Relaxed point defects in InAsSe3 (Cmc21)

Each is one defect in a periodic cell, named by the atoms that it adds and removes. Nearby atoms may have rearranged, and its site needn't be the most stable one. Unless it was free, the lattice is the bulk crystal's, which may come from another functional.

One interstitial O atom (As10In10OSe30), loosely relaxed in r2SCAN+rVV10:
51
Lattice="7.7105 0 -6.597 5.7829 9.7066 0 5.7829 -9.7066 6.597" pbc="T T T"
As 11.726 6.799 -6.416
Se 9.645 4.811 -5.354
Se 9.637 -1.072 -4.837
Se 11.731 8.046 -4.263
Se 11.623 1.486 -4.063
Se 7.69 1.498 -4.044
O 9.638 -2.218 -3.448
In 9.724 6.512 -3.188
In 11.567 -3.254 -2.952
As 9.495 2.849 -3.024
As 13.375 2.826 -2.986
As 5.675 2.867 -3
In 13.542 6.458 -2.95
Se 7.782 4.794 -2.062
Se 11.608 4.799 -1.984
Se 9.691 -4.939 -1.938
Se 3.939 -1.56 -1.024
Se 17.314 1.543 -0.882
Se 5.782 1.612 -0.874
Se 9.582 1.602 -0.884
Se 13.422 1.57 -0.869
Se 7.679 -1.568 -0.766
Se 11.572 -1.549 -0.788
Se 15.43 -1.546 -0.825
As 7.796 6.943 0.022
As 5.778 -2.91 0.244
As 9.654 -2.886 0.226
As 13.565 -2.863 0.2
In 9.584 -6.657 0.308
In 13.46 -6.625 0.271
In 3.871 3.115 0.299
In 11.497 3.108 0.326
In 7.689 3.176 0.278
Se 7.668 -4.892 1.295
Se 11.53 -4.923 1.253
Se 5.792 4.905 1.277
Se 9.586 4.87 1.313
Se 13.535 -1.632 2.333
Se 5.638 -1.647 2.377
Se 9.606 -1.641 2.352
Se 9.638 -8.255 2.542
Se 11.574 1.438 2.523
Se 7.709 1.478 2.488
In 11.59 -3.216 3.418
In 7.685 -3.145 3.524
As 7.628 -6.906 3.573
As 9.52 2.762 3.568
Se 5.859 -4.895 4.601
Se 9.692 -4.885 4.573
Se 11.574 -1.567 5.574
Se 7.701 -8.128 5.725

One interstitial O atom (As10In10OSe30, charge +2), loosely relaxed in r2SCAN+rVV10:
51
Lattice="7.7105 0 -6.597 5.7829 9.7066 0 5.7829 -9.7066 6.597" pbc="T T T"
As 11.639 6.881 -6.276
Se 9.652 4.649 -5.158
Se 7.664 1.592 -4.298
Se 11.584 1.543 -4.179
Se 9.656 -1.596 -4.146
Se 11.612 8.134 -4.13
As 9.456 2.99 -3.358
As 5.678 2.893 -3.112
As 13.349 2.896 -3.07
In 13.544 6.576 -3.01
In 9.703 6.636 -2.945
In 11.579 -3.073 -2.844
Se 9.692 -4.77 -1.96
Se 7.803 4.845 -1.99
Se 11.627 4.909 -1.981
Se 9.507 0.66 -1.475
Se 5.888 1.548 -0.99
Se 17.214 1.633 -0.978
Se 13.37 1.616 -0.926
Se 3.779 -1.471 -0.682
Se 15.448 -1.506 -0.74
Se 8.094 -1.149 -0.681
Se 5.746 8.206 -0.726
Se 11.74 -1.478 -0.583
O 9.571 1.991 -0.252
In 13.407 -6.558 0.097
In 3.928 3.067 0.14
In 7.685 3.135 0.213
In 9.542 -6.533 0.278
In 11.532 3.094 0.321
As 7.643 6.879 0.303
As 5.505 -2.909 0.39
As 9.806 -2.799 0.374
As 13.608 -2.85 0.351
Se 11.547 -4.865 1.311
Se 7.69 -4.843 1.303
Se 5.82 4.846 1.303
Se 9.763 5.007 1.275
Se 9.638 -8.189 2.486
Se 5.709 -1.615 2.459
Se 9.709 -1.583 2.514
Se 13.548 -1.601 2.48
Se 11.554 1.506 2.527
Se 7.672 1.559 2.471
As 7.637 -6.836 3.533
As 9.52 2.832 3.532
In 11.617 -3.168 3.586
In 7.749 -3.122 3.552
Se 9.702 -4.861 4.623
Se 5.865 -4.817 4.596
Se 7.701 -8.109 5.665

One interstitial O atom (As10In10OSe30, charge -1, atomic moments summing to 0.7 μB), loosely relaxed in r2SCAN+rVV10:
51
Lattice="7.7105 0 -6.597 5.7829 9.7066 0 5.7829 -9.7066 6.597" pbc="T T T"
As 11.615 6.833 -6.36
Se 9.557 4.8 -5.307
Se 9.64 -1.611 -4.259
Se 11.571 8.106 -4.238
Se 11.513 1.488 -4.09
Se 7.699 1.49 -4.043
As 13.347 2.773 -3.051
As 5.592 2.856 -3.062
In 9.671 6.529 -3.064
In 13.527 6.562 -3.074
In 11.607 -3.102 -3.031
As 9.457 2.869 -3.02
Se 9.701 -4.812 -2.02
Se 7.759 4.797 -1.953
Se 11.636 4.913 -2.03
Se 7.962 -1.417 -0.928
Se 5.616 1.5 -0.944
Se 9.631 1.634 -0.879
Se 13.403 1.633 -0.86
Se 3.785 -1.486 -0.834
Se 11.652 -1.498 -0.795
Se 15.434 -1.533 -0.782
Se 17.264 1.555 -0.718
As 13.566 -2.902 0.231
As 9.696 -2.797 0.188
In 7.514 2.868 0.215
As 7.749 6.812 0.227
In 9.627 -6.576 0.252
In 13.364 -6.64 0.261
As 5.758 -2.683 0.254
In 3.76 3.138 0.272
In 11.544 3.204 0.265
Se 9.961 5.255 1.132
Se 7.743 -4.798 1.237
Se 11.549 -4.877 1.325
Se 5.746 4.763 1.259
O 8.784 3.685 1.709
Se 9.652 -1.593 2.371
Se 13.509 -1.64 2.411
Se 5.774 -1.495 2.386
Se 11.512 1.559 2.449
Se 9.544 -8.187 2.52
Se 7.554 1.242 2.666
As 9.267 2.85 3.359
As 7.525 -6.835 3.55
In 11.584 -3.163 3.537
In 7.719 -3.123 3.5
Se 9.675 -4.861 4.578
Se 5.839 -4.783 4.602
Se 7.609 -8.088 5.678
Se 11.528 -1.534 5.774

One interstitial O atom (As10In10OSe30, charge +1, atomic moments summing to 0.7 μB), loosely relaxed in r2SCAN+rVV10:
51
Lattice="7.7105 0 -6.597 5.7829 9.7066 0 5.7829 -9.7066 6.597" pbc="T T T"
As 11.63 6.854 -6.319
Se 9.632 4.846 -5.308
Se 7.665 1.525 -4.298
Se 9.649 -1.606 -4.173
Se 11.598 1.525 -4.229
Se 11.572 8.091 -4.181
As 9.507 2.768 -3.272
As 5.725 2.896 -3.071
In 11.589 -3.082 -2.968
As 13.327 2.89 -3.018
In 9.679 6.515 -3.026
In 13.504 6.586 -2.975
Se 9.684 -4.835 -1.963
Se 7.795 4.808 -1.97
Se 11.605 4.818 -1.949
Se 9.642 1.01 -1.517
Se 5.918 1.638 -0.927
Se 13.308 1.637 -0.874
Se 17.269 1.638 -0.921
Se 3.866 -1.504 -0.776
Se 15.445 -1.507 -0.753
Se 5.799 8.207 -0.76
Se 7.702 -1.513 -0.71
Se 11.621 -1.511 -0.692
O 9.619 2.127 -0.125
In 13.45 -6.518 0.163
In 3.898 3.155 0.17
In 9.557 -6.591 0.291
As 9.725 -2.882 0.308
As 13.612 -2.888 0.301
As 5.783 -2.825 0.299
As 7.748 6.87 0.262
In 7.701 3.214 0.364
In 11.514 3.206 0.424
Se 7.714 -4.83 1.329
Se 11.539 -4.844 1.298
Se 5.752 4.881 1.338
Se 9.622 4.923 1.35
Se 5.786 -1.573 2.412
Se 9.671 -1.599 2.417
Se 13.544 -1.617 2.425
Se 9.657 -8.198 2.54
Se 7.669 1.536 2.544
Se 11.583 1.52 2.571
As 7.642 -6.856 3.567
In 7.75 -3.097 3.572
In 11.636 -3.133 3.571
As 9.478 2.877 3.571
Se 5.852 -4.81 4.586
Se 9.739 -4.84 4.589
Se 7.72 -8.085 5.701

One interstitial Fe atom (As10FeIn10Se30, charge +2, atomic moments summing to 3.7 μB), loosely relaxed in r2SCAN+rVV10:
51
Lattice="7.7105 0 -6.597 5.7829 9.7066 0 5.7829 -9.7066 6.597" pbc="T T T"
Se 9.628 4.851 -5.318
Se 9.668 -1.55 -4.288
Se 11.539 8.185 -4.26
Se 7.701 1.502 -4.107
Se 11.554 1.512 -4.112
In 11.631 -3.068 -3.078
As 5.641 2.849 -3.102
As 9.489 2.876 -3.107
In 9.66 6.597 -3.124
In 13.492 6.702 -3.093
As 13.106 2.898 -2.898
Se 9.677 -4.706 -2.033
Se 7.791 4.832 -2.048
Se 11.648 4.815 -2.008
Se 5.653 1.553 -0.979
Se 9.695 1.567 -0.985
Se 3.87 -1.532 -0.86
Se 13.428 1.616 -0.884
Se 7.703 -1.456 -0.81
Se 11.597 -1.494 -0.802
Se 15.429 -1.505 -0.846
Se 17.344 1.553 -0.812
In 7.67 2.944 -0.074
In 9.597 -6.524 0.217
As 13.535 -2.879 0.22
As 5.861 -2.788 0.216
As 9.699 -2.792 0.242
As 17.368 -2.749 0.193
In 3.829 3.174 0.246
As 7.759 6.854 0.215
In 13.5 -6.559 0.269
In 11.493 3.152 0.342
Se 11.545 -4.862 1.234
Se 7.673 -4.868 1.268
Se 5.779 4.889 1.297
Se 9.558 4.855 1.315
Se 5.828 -1.566 2.329
Se 9.657 -1.621 2.378
Se 13.483 -1.619 2.353
Se 9.601 -8.194 2.461
Se 7.909 1.316 2.455
Se 11.635 1.441 2.531
Fe 7.601 3.644 2.484
In 7.737 -3.172 3.519
In 11.586 -3.166 3.519
As 7.682 -6.833 3.574
As 9.752 2.619 3.635
Se 5.82 -4.856 4.567
Se 9.704 -4.868 4.577
Se 7.701 -8.094 5.7
Se 11.568 -1.499 5.736

One interstitial Fe atom (As10FeIn10Se30, charge +4, atomic moments summing to 3.7 μB), relaxed in r2SCAN+rVV10:
51
Lattice="7.7105 0 -6.597 5.7829 9.7066 0 5.7829 -9.7066 6.597" pbc="T T T"
Se 9.633 4.846 -5.333
Se 9.626 -1.543 -4.337
Se 11.502 8.171 -4.304
Se 7.711 1.5 -4.09
Se 11.566 1.52 -4.113
In 9.615 6.625 -3.154
In 11.568 -2.982 -3.081
As 5.645 2.868 -3.098
As 9.499 2.902 -3.121
In 13.467 6.769 -3.099
As 13.095 2.95 -2.925
Se 7.779 4.836 -2.066
Se 9.654 -4.642 -1.982
Se 11.655 4.831 -2.019
Se 5.658 1.542 -1.01
Se 9.733 1.547 -1.033
Se 3.846 -1.549 -0.86
Se 15.417 -1.541 -0.866
Se 13.46 1.64 -0.937
Se 17.363 1.589 -0.877
Se 11.572 -1.454 -0.772
Se 7.673 -1.43 -0.792
In 7.705 2.901 -0.115
In 9.617 -6.543 0.233
As 13.479 -2.869 0.214
As 5.84 -2.799 0.192
As 17.339 -2.793 0.17
In 3.842 3.138 0.237
As 7.712 6.835 0.174
In 13.493 -6.574 0.302
As 9.671 -2.759 0.261
In 11.504 3.097 0.326
Se 11.533 -4.837 1.247
Se 5.837 4.862 1.249
Se 7.653 -4.885 1.254
Se 9.499 4.813 1.276
Se 5.78 -1.576 2.303
Se 13.435 -1.606 2.311
Se 7.828 1.449 2.345
Se 9.605 -1.576 2.366
Se 9.61 -8.2 2.463
Se 11.613 1.46 2.569
Fe 7.612 3.758 2.607
In 7.7 -3.172 3.469
In 11.54 -3.138 3.497
As 7.723 -6.847 3.564
As 9.885 2.811 3.662
Se 5.749 -4.894 4.558
Se 9.677 -4.872 4.576
Se 7.695 -8.081 5.688
Se 11.562 -1.519 5.737

One interstitial Fe atom (As10FeIn10Se30, atomic moments summing to 2.2 μB), loosely relaxed in r2SCAN+rVV10:
51
Lattice="7.7105 0 -6.597 5.7829 9.7066 0 5.7829 -9.7066 6.597" pbc="T T T"
As 11.624 6.929 -6.374
Se 9.601 4.853 -5.32
Se 11.562 8.213 -4.251
Se 9.649 -1.589 -4.235
Se 11.514 1.485 -4.2
Se 7.707 1.528 -4.138
As 5.701 2.881 -3.112
As 9.526 2.891 -3.129
In 11.622 -3.106 -3.047
In 9.679 6.66 -3.05
In 13.461 6.692 -3.04
As 13.067 2.87 -2.94
Se 9.634 -4.728 -2.053
Se 7.783 4.865 -2.028
Se 11.545 5.005 -1.949
Se 5.693 1.578 -0.981
Se 9.702 1.575 -1.007
Se 13.431 1.593 -0.915
Se 3.847 -1.47 -0.757
Se 7.681 -1.456 -0.754
Se 11.587 -1.504 -0.791
Se 15.435 -1.513 -0.811
Se 17.274 1.584 -0.828
In 7.711 2.999 -0.025
In 13.468 -6.566 0.186
In 9.578 -6.506 0.172
As 13.573 -2.919 0.214
As 9.704 -2.811 0.234
In 3.831 3.205 0.207
As 5.803 -2.811 0.262
In 11.524 3.144 0.322
As 7.777 6.832 0.256
Se 11.549 -4.851 1.247
Se 7.682 -4.837 1.252
Se 5.763 4.889 1.314
Se 9.559 4.859 1.319
Se 9.677 -8.165 2.446
Se 5.807 -1.551 2.429
Se 9.68 -1.627 2.371
Se 13.516 -1.624 2.368
Se 8.01 1.2 2.369
Se 11.873 1.363 2.381
Fe 7.44 3.463 2.593
As 7.677 -6.905 3.485
In 7.729 -3.154 3.534
In 11.609 -3.141 3.544
As 9.608 2.568 3.5
Se 5.829 -4.816 4.573
Se 9.713 -4.806 4.572
Se 7.714 -8.094 5.677
Se 11.558 -1.492 5.773

One interstitial Fe atom (As10FeIn10Se30, charge -2), loosely relaxed in r2SCAN+rVV10:
51
Lattice="7.7105 0 -6.597 5.7829 9.7066 0 5.7829 -9.7066 6.597" pbc="T T T"
As 11.596 6.807 -6.411
Se 9.629 4.86 -5.346
Se 9.503 -1.436 -4.362
Se 11.554 8.121 -4.275
Se 7.714 1.513 -4.074
Se 11.444 1.507 -4.139
In 11.546 -2.545 -3.105
As 5.707 2.843 -3.091
As 9.597 2.827 -3.09
In 9.679 6.547 -3.101
In 13.505 6.601 -3.109
As 13.508 2.848 -3.045
Se 9.572 -4.882 -2.021
Se 7.755 4.943 -2.029
Se 11.605 4.923 -2.011
Se 9.639 1.548 -0.966
Se 3.854 -1.514 -0.857
Se 5.779 1.603 -0.922
Se 13.455 1.582 -0.914
Se 7.732 -1.515 -0.834
Se 15.401 -1.532 -0.822
Se 17.32 1.474 -0.833
Se 11.544 -1.369 -0.663
In 13.497 -6.616 0.243
As 5.787 -2.889 0.198
As 13.506 -2.866 0.208
As 9.642 -2.836 0.193
In 3.847 3.139 0.231
In 7.717 3.137 0.207
In 11.52 3.119 0.229
As 7.77 6.854 0.162
In 9.592 -6.57 0.254
Se 11.548 -4.86 1.223
Se 7.624 -4.838 1.288
Se 9.616 4.817 1.313
Se 5.785 4.852 1.257
Se 13.499 -1.625 2.318
Se 5.873 -1.443 2.259
Se 9.834 -8.229 2.421
Se 9.629 -1.612 2.364
Se 7.537 1.44 2.473
Se 11.713 1.425 2.51
In 11.566 -3.187 3.495
In 7.677 -3.129 3.519
As 7.548 -6.859 3.572
Fe 3.853 -5.046 3.553
As 9.574 2.518 3.597
Se 5.836 -4.95 4.563
Se 9.661 -4.829 4.569
Se 7.729 -8.141 5.67
Se 11.511 -1.551 5.709

One interstitial Fe atom (As10FeIn10Se30, charge -4), relaxed in r2SCAN+rVV10:
51
Lattice="7.7105 0 -6.597 5.7829 9.7066 0 5.7829 -9.7066 6.597" pbc="T T T"
Se 9.611 4.827 -5.326
Se 11.513 8.241 -4.264
Se 9.582 -1.477 -4.157
Se 11.587 1.493 -4.247
Se 7.7 1.571 -4.225
As 5.74 2.919 -3.168
As 9.641 2.751 -3.138
In 11.575 -2.975 -2.991
As 13.329 3.003 -3.044
In 9.67 6.564 -3.042
In 13.39 6.715 -3.03
Se 9.596 -4.733 -2.132
Se 7.761 4.882 -1.932
Se 11.513 5.087 -1.858
Se 9.657 1.371 -1.132
Se 5.661 1.563 -1.074
Se 13.54 1.584 -1.006
Se 17.325 1.74 -0.952
Se 15.432 -1.473 -0.82
Se 1.999 1.651 -0.836
Se 3.838 -1.471 -0.721
Se 7.586 -1.463 -0.7
Se 11.698 -1.469 -0.741
In 7.723 2.799 0.022
In 9.582 -6.518 0.095
In 13.475 -6.479 0.132
As 5.739 -2.852 0.245
As 13.518 -2.885 0.163
As 17.412 -2.69 0.176
In 3.891 3.274 0.24
As 9.507 -2.941 0.316
As 7.793 6.801 0.379
In 11.492 2.877 0.542
Se 7.788 -4.7 1.193
Se 11.532 -4.784 1.252
Se 5.776 4.935 1.396
Se 9.326 5.066 1.376
Se 9.797 -8.141 2.347
Se 8.019 1.14 2.346
Se 9.686 -1.668 2.373
Se 13.557 -1.687 2.361
Se 5.8 -1.506 2.494
Fe 7.537 3.545 2.475
Se 11.98 0.932 2.773
As 9.563 2.634 3.254
As 7.616 -7.126 3.51
In 7.704 -3.143 3.547
In 11.631 -3.141 3.64
Se 5.82 -4.81 4.511
Se 9.692 -4.801 4.566
Se 11.388 -1.35 5.678

One interstitial Fe atom (As10FeIn10Se30, charge -3, atomic moments summing to 0.7 μB), relaxed in r2SCAN+rVV10:
51
Lattice="7.7105 0 -6.597 5.7829 9.7066 0 5.7829 -9.7066 6.597" pbc="T T T"
Se 9.612 4.837 -5.32
Se 11.549 1.472 -4.266
Se 11.522 8.249 -4.263
Se 9.617 -1.541 -4.202
Se 7.736 1.545 -4.16
As 9.62 2.799 -3.137
As 5.733 2.916 -3.131
As 13.285 2.964 -3.053
In 11.594 -3.063 -3.024
In 9.661 6.618 -3.037
In 13.419 6.726 -3.039
Se 9.598 -4.742 -2.121
Se 7.782 4.857 -1.946
Se 11.528 5.103 -1.879
Se 5.65 1.545 -1.051
Se 9.694 1.475 -1.038
Se 13.494 1.619 -0.988
Se 15.443 -1.489 -0.822
Se 17.276 1.65 -0.832
Se 3.83 -1.48 -0.717
Se 7.61 -1.456 -0.693
Se 11.627 -1.517 -0.749
In 9.573 -6.481 0.137
In 7.669 2.809 0.067
In 13.473 -6.53 0.159
As 13.55 -2.893 0.188
As 5.718 -2.846 0.25
As 17.42 -2.721 0.194
In 3.865 3.235 0.233
As 9.582 -2.834 0.258
In 11.534 3.049 0.337
As 7.77 6.753 0.32
Se 7.703 -4.778 1.217
Se 11.561 -4.823 1.262
Se 5.787 4.92 1.383
Se 9.419 4.872 1.387
Se 9.722 -8.114 2.414
Se 9.706 -1.657 2.381
Se 13.529 -1.647 2.379
Se 8.048 1.121 2.368
Se 11.99 1.261 2.398
Se 5.781 -1.522 2.502
Fe 7.506 3.495 2.533
As 9.496 2.602 3.431
As 7.662 -6.946 3.47
In 7.712 -3.135 3.528
In 11.647 -3.178 3.589
Se 5.839 -4.806 4.564
Se 9.708 -4.8 4.578
Se 7.728 -8.073 5.672
Se 11.496 -1.443 5.73

One interstitial Fe atom (As10FeIn10Se30, charge -1, atomic moments summing to 2.9 μB), loosely relaxed in r2SCAN+rVV10:
51
Lattice="7.7105 0 -6.597 5.7829 9.7066 0 5.7829 -9.7066 6.597" pbc="T T T"
As 11.614 6.86 -6.388
Se 9.618 4.875 -5.323
Se 9.536 -1.493 -4.257
Se 11.533 8.159 -4.242
Se 7.713 1.558 -4.093
Se 11.427 1.566 -4.137
In 11.523 -2.838 -3.12
As 5.75 2.928 -3.109
As 13.36 2.869 -3.094
In 13.458 6.636 -3.069
As 9.569 2.871 -3.033
In 9.662 6.61 -3.049
Se 9.536 -4.861 -1.956
Se 7.72 4.998 -2.008
Se 11.568 4.967 -1.98
Se 13.453 1.595 -0.979
Se 5.759 1.659 -0.97
Se 9.628 1.585 -0.908
Se 3.853 -1.476 -0.785
Se 7.711 -1.499 -0.795
Se 11.541 -1.494 -0.771
Se 15.405 -1.505 -0.805
Se 17.309 1.513 -0.74
In 9.589 -6.559 0.221
In 13.507 -6.587 0.203
As 9.676 -2.875 0.225
As 13.55 -2.907 0.22
As 5.808 -2.845 0.214
In 11.573 3.108 0.247
In 3.842 3.194 0.195
In 7.665 3.165 0.184
As 7.704 6.883 0.193
Se 11.55 -4.824 1.235
Se 9.608 4.77 1.211
Se 7.677 -4.83 1.29
Se 5.747 4.918 1.264
Se 13.537 -1.597 2.319
Se 5.789 -1.523 2.349
Se 9.634 -1.486 2.347
Se 7.247 1.47 2.318
Se 12.048 1.431 2.365
Se 9.766 -8.147 2.467
As 9.557 1.726 3.421
As 7.729 -6.807 3.545
In 11.564 -3.055 3.469
In 7.729 -3.042 3.511
Fe 3.84 -5.459 3.562
Se 5.921 -4.92 4.588
Se 9.698 -4.718 4.569
Se 7.762 -8.118 5.684
Se 11.564 -1.473 5.774

One interstitial Fe atom (As10FeIn10Se30, charge +1, atomic moments summing to 2.9 μB), loosely relaxed in r2SCAN+rVV10:
51
Lattice="7.7105 0 -6.597 5.7829 9.7066 0 5.7829 -9.7066 6.597" pbc="T T T"
Se 9.612 4.864 -5.305
Se 9.675 -1.571 -4.266
Se 11.547 8.192 -4.245
Se 7.702 1.508 -4.115
Se 11.535 1.511 -4.148
In 11.65 -3.109 -3.071
As 5.633 2.858 -3.118
As 9.482 2.874 -3.095
In 9.671 6.595 -3.09
In 13.494 6.685 -3.085
As 13.119 2.894 -2.956
Se 9.691 -4.748 -2.072
Se 7.786 4.823 -2.021
Se 11.626 4.855 -2.003
Se 5.623 1.539 -1.022
Se 9.678 1.563 -0.982
Se 13.418 1.628 -0.896
Se 3.866 -1.538 -0.826
Se 7.7 -1.472 -0.802
Se 11.604 -1.51 -0.811
Se 15.429 -1.479 -0.829
Se 17.355 1.553 -0.799
In 7.629 2.896 -0.032
In 9.592 -6.517 0.175
As 13.566 -2.892 0.221
As 5.853 -2.806 0.236
As 9.717 -2.809 0.23
As 17.376 -2.729 0.204
In 3.824 3.193 0.229
As 7.77 6.824 0.24
In 13.492 -6.557 0.257
In 11.479 3.177 0.313
Se 11.546 -4.852 1.224
Se 7.679 -4.857 1.265
Se 5.741 4.897 1.285
Se 9.539 4.841 1.357
Se 5.828 -1.56 2.348
Se 9.599 -8.172 2.431
Se 9.687 -1.62 2.364
Se 13.504 -1.622 2.376
Se 7.948 1.301 2.537
Se 11.668 1.452 2.502
Fe 7.473 3.591 2.457
As 7.669 -6.81 3.55
In 11.614 -3.165 3.528
In 7.759 -3.133 3.519
As 9.745 2.613 3.612
Se 5.89 -4.804 4.594
Se 9.717 -4.844 4.564
Se 7.701 -8.074 5.685
Se 11.571 -1.502 5.747

One interstitial Fe atom (As10FeIn10Se30, charge +3, atomic moments summing to 4.4 μB), loosely relaxed in r2SCAN+rVV10:
51
Lattice="7.7105 0 -6.597 5.7829 9.7066 0 5.7829 -9.7066 6.597" pbc="T T T"
Se 9.64 4.839 -5.328
Se 9.662 -1.566 -4.283
Se 11.534 8.17 -4.254
Se 7.703 1.493 -4.112
Se 11.561 1.505 -4.116
In 7.701 -2.964 -3.051
As 5.648 2.845 -3.104
As 9.5 2.868 -3.134
In 9.644 6.598 -3.131
In 11.619 -3.029 -3.045
As 13.094 2.906 -2.901
Se 7.788 4.828 -2.072
Se 9.672 -4.688 -1.966
Se 11.659 4.821 -2.023
Se 5.664 1.537 -0.982
Se 9.731 1.552 -1.011
Se 3.854 -1.534 -0.857
Se 13.454 1.606 -0.91
Se 17.339 1.555 -0.859
Se 11.596 -1.471 -0.771
Se 15.437 -1.524 -0.839
Se 7.694 -1.439 -0.773
In 7.702 2.921 -0.124
As 13.52 -2.877 0.228
As 5.852 -2.788 0.226
As 17.361 -2.772 0.201
In 3.822 3.138 0.229
As 7.745 6.853 0.197
In 9.605 -6.56 0.256
In 13.496 -6.565 0.266
As 9.696 -2.761 0.286
In 11.522 3.116 0.339
Se 11.542 -4.868 1.238
Se 5.842 4.84 1.246
Se 7.667 -4.875 1.259
Se 9.519 4.81 1.274
Se 5.815 -1.571 2.337
Se 13.468 -1.617 2.349
Se 9.628 -1.602 2.408
Se 7.885 1.434 2.369
Se 9.605 -8.22 2.476
Se 11.64 1.43 2.534
Fe 7.61 3.787 2.575
In 7.718 -3.189 3.523
In 11.572 -3.161 3.521
As 7.702 -6.854 3.574
As 9.809 2.671 3.619
Se 5.782 -4.866 4.55
Se 9.701 -4.876 4.582
Se 7.69 -8.11 5.693
Se 11.581 -1.51 5.752
